Relaxed structures from a DFT study of a recoiling Si atom in SiC (P63mc); 4H polytype, on one of the polytype's inequivalent sites, bonded to 4 C, 192-atom cell at 0 K, 51° from pointing at a bonded neighbour, on a line that passes 0.6 Å from the C atom 3.6 Å ahead

They can include metastable forms, forms that only their symmetry keeps from distorting, and reference structures, such as a clean host or a free molecule. Many lattices were held, and may come from another functional. Learned potentials proposed many of the starting structures, and made any amorphous part.

A supercell after a recoil (96 C and 96 Si atoms), relaxed in r2SCAN:
192
Lattice="-9.2314 0 10.075 9.2314 0 10.075 9.2314 10.6595 0" pbc="T T T"
C 1.661 2.561 1.898
C 3.207 5.223 1.877
C 7.823 7.87 1.913
C 9.371 10.518 1.933
Si 0.12 1.653 2.498
Si 3.204 1.672 2.518
Si 1.667 4.337 2.512
Si 4.745 4.336 2.506
Si 6.28 6.998 2.521
Si 7.834 9.65 2.555
C 0.129 1.672 4.401
C 3.213 1.676 4.408
C 1.673 4.342 4.405
C 4.747 4.343 4.4
C 3.204 7.011 4.405
C 6.277 7.015 4.41
C 9.372 7.009 4.416
C 4.739 9.676 4.411
C 7.825 9.663 4.438
C 10.916 9.667 4.428
Si -1.406 2.559 5.022
Si 1.67 2.561 5.022
Si 4.751 2.566 5.026
Si 0.132 5.221 5.018
Si 3.21 5.231 5.024
Si 6.282 5.242 5.018
Si 4.74 7.901 5.032
Si 7.825 7.89 5.038
Si 10.915 7.892 5.038
Si 6.283 10.559 5.032
Si 9.369 10.556 5.034
Si 12.453 10.561 5.04
C -1.411 2.561 6.911
C 1.673 2.563 6.91
C 4.753 2.572 6.91
C 7.807 2.7 6.863
C 0.132 5.223 6.91
C 3.214 5.232 6.911
C 9.374 5.248 6.905
C 6.272 5.271 6.902
C 1.67 7.896 6.921
C 4.737 7.911 6.919
C 7.826 7.898 6.921
C 10.917 7.899 6.922
C 3.172 10.554 6.924
C 6.273 10.563 6.92
C 9.367 10.561 6.92
C 12.45 10.568 6.928
C 15.5 10.565 6.951
Si -4.498 0.786 7.548
Si -1.409 0.785 7.541
Si 1.679 0.787 7.544
Si -2.953 3.446 7.539
Si 0.132 3.443 7.538
Si 3.216 3.451 7.538
Si 6.262 3.517 7.532
Si 9.36 3.483 7.538
Si -1.408 6.103 7.548
Si 1.677 6.098 7.548
Si 4.741 6.139 7.547
Si 7.825 6.124 7.54
Si 10.907 6.123 7.544
Si 6.283 8.785 7.546
Si 9.371 8.783 7.542
Si 12.457 8.787 7.55
Si 4.756 0.796 7.572
Si 7.722 0.981 7.576
Si 3.202 8.78 7.566
C -4.52 0.775 9.442
C -1.405 0.78 9.432
C 1.711 0.781 9.436
C -2.964 3.434 9.43
C 0.136 3.431 9.431
C 3.229 3.436 9.428
C 6.25 3.516 9.419
C 9.352 3.452 9.424
C -1.41 6.067 9.444
C 1.691 6.072 9.445
C 4.743 6.137 9.442
C 7.826 6.12 9.431
C 10.901 6.111 9.435
C 6.286 8.783 9.438
C 9.374 8.779 9.433
C 12.462 8.78 9.441
C -7.637 0.777 9.548
C 4.874 0.774 9.457
C 15.553 8.744 9.459
C 3.196 8.775 9.461
C 0.16 8.619 9.552
Si 7.758 2.526 9.932
Si -1.416 2.559 10.041
Si 1.692 2.56 10.04
Si 7.831 7.891 10.044
Si 6.273 10.559 10.05
Si 9.383 10.557 10.043
Si -4.504 2.553 10.063
Si 4.775 2.559 10.057
Si 10.862 2.562 10.097
Si -2.957 5.206 10.061
Si 0.142 5.202 10.062
Si 3.23 5.208 10.063
Si 9.354 5.223 10.056
Si 12.433 5.22 10.062
Si 6.28 5.253 10.062
Si -1.411 7.817 10.11
Si 1.707 7.827 10.12
Si 4.748 7.902 10.073
Si 10.914 7.889 10.05
Si 13.993 7.89 10.069
Si -0.036 10.413 10.12
Si 3.173 10.542 10.109
Si 15.759 10.524 10.117
Si 12.512 10.557 10.056
C 7.819 2.53 11.897
C -1.419 2.573 11.92
C 1.695 2.571 11.917
C 4.761 2.56 11.948
C -2.953 5.226 11.947
C 0.142 5.22 11.949
C 6.29 5.228 11.949
C 9.364 5.22 11.944
C 7.83 7.878 11.924
C 10.908 7.882 11.933
C 6.277 10.563 11.931
C 9.371 10.56 11.934
C 12.466 10.56 11.936
C -4.49 2.559 11.952
C 3.224 5.223 11.954
C 1.695 7.869 11.993
C 4.758 7.894 11.963
C 13.981 7.891 11.957
C 3.211 10.548 11.983
C 15.542 10.542 11.994
Si 0.141 1.718 12.499
Si 7.804 9.652 12.514
Si 10.934 9.657 12.529
Si -2.945 1.676 12.573
Si 3.223 1.675 12.568
Si 6.297 1.665 12.578
Si -1.409 4.349 12.568
Si 1.684 4.338 12.577
Si 4.759 4.333 12.581
Si 7.826 4.316 12.551
Si 0.141 6.993 12.6
Si 3.231 6.994 12.605
Si 6.296 7.001 12.584
Si 9.366 6.999 12.568
Si 12.444 7.001 12.58
Si 1.679 9.654 12.612
Si 4.754 9.669 12.598
Si 13.992 9.669 12.584
C 0.142 1.752 14.359
C 7.789 9.638 14.389
C 10.921 9.662 14.419
C -2.936 1.68 14.472
C 3.211 1.676 14.467
C 6.287 1.675 14.477
C 1.68 4.343 14.479
C 4.753 4.338 14.477
C 7.827 4.331 14.46
C -1.411 4.367 14.453
C 3.228 7.003 14.495
C 6.299 7.005 14.484
C 9.367 7.002 14.469
C 4.762 9.678 14.494
Si 9.353 10.589 14.739
Si -1.403 2.594 15.067
Si 1.674 2.561 15.082
Si 4.75 2.562 15.097
Si 0.136 5.233 15.095
Si 3.218 5.226 15.105
Si 6.293 5.223 15.094
Si 4.765 7.897 15.114
Si 7.841 7.892 15.098
Si 10.892 7.897 15.095
Si 6.307 10.569 15.115
Si 12.428 10.565 15.095
C -0.333 0.198 16.403
C 1.645 2.533 16.988
C 4.735 2.56 16.986
C 3.209 5.222 16.992
C 6.287 5.225 16.984
C 4.767 7.897 17
C 7.849 7.905 17.003
Si 3.196 3.445 17.622
Si 4.75 6.114 17.623
Si 6.305 8.788 17.653
C 9.301 10.529 17.657
Si 1.725 0.809 17.758
Si 9.388 8.655 17.782
C 3.183 3.434 19.518
C 4.745 6.106 19.517
